Relaxed point defects in MoO3 (P21/m)

Each is one defect in a periodic cell, named by the atoms that it adds and removes. Nearby atoms may have rearranged, and its site needn't be the most stable one. Unless it was free, the lattice is the bulk crystal's, which may come from another functional.

Mo in place of one O atom (Mo19O53, charge -1, atomic moments summing to 0.9 μB), loosely relaxed in r2SCAN+rVV10:
72
Lattice="-5.5631 3.6769 6.8801 -6.1546 -3.6769 -6.8779 -1.6572 -7.3537 6.8793" pbc="T T T"
O -7.853 -4.117 -2.992
Mo -6.415 -2.784 -2.928
O -5.882 -4.295 -1.587
O -5.912 -1.257 -1.588
Mo -3.959 -0.915 -1.542
Mo -8.111 -4.649 -1.271
Mo -8.116 -0.876 -1.307
O -9.851 -0.871 -1.226
O -2.054 -0.853 -1.241
O -3.824 -2.742 -0.953
O -7.741 -6.477 -0.898
O -7.954 -2.769 -0.727
O -7.759 -4.632 0.833
O -7.781 -0.898 0.842
O -3.935 -4.567 0.911
O -3.936 -0.927 0.873
O -7.848 -8.283 1.012
O -11.736 -0.942 0.973
O -9.685 -6.432 1.226
O -1.883 -2.76 1.23
O -5.778 -2.747 1.233
O -5.781 -6.446 1.319
O -9.684 -2.767 1.31
Mo -7.509 -2.765 1.413
Mo -3.608 -2.741 1.438
Mo -7.522 -6.507 1.496
Mo -11.428 -2.737 1.491
Mo -7.528 -10.136 1.648
O -7.745 -6.438 3.149
O -3.758 -6.382 3.111
O -7.681 -2.795 3.073
O -11.651 -2.717 3.146
O -3.733 -2.694 3.103
O -3.913 0.888 3.083
O -7.533 0.945 3.179
O -5.541 -8.247 3.673
O -9.655 -4.517 3.735
O -9.398 -0.915 3.672
O -5.721 -4.565 3.778
O -1.797 -4.629 3.789
O -5.721 -0.968 3.787
O -9.535 -8.732 3.871
Mo -9.489 -0.885 5.334
Mo -5.879 -4.588 5.437
Mo -1.964 -4.65 5.449
Mo -9.739 -4.534 5.399
Mo -5.779 -0.936 5.445
Mo -5.802 2.762 5.459
O -3.722 -4.607 5.646
O -7.672 -4.535 5.612
O -3.693 -1.011 5.624
O -11.472 -4.699 5.668
O -7.61 -0.964 5.656
O -9.414 -6.449 5.89
O -5.744 -6.444 5.94
O -1.722 -6.426 5.962
O -5.646 -2.775 6.023
O -9.64 -2.714 5.964
O -5.639 0.917 5.979
O -9.479 -4.574 7.815
O -5.567 -4.607 7.781
O -5.541 -0.922 7.816
O -7.496 -6.417 8.067
O -7.463 -2.734 8.118
O -3.567 -6.456 8.224
Mo -5.313 -6.448 8.315
Mo -5.268 -2.763 8.316
Mo -9.196 -2.722 8.331
O -11.295 -6.455 8.383
Mo -9.219 -6.384 8.392
O -5.401 -2.823 9.979
O -7.348 -4.588 10.681
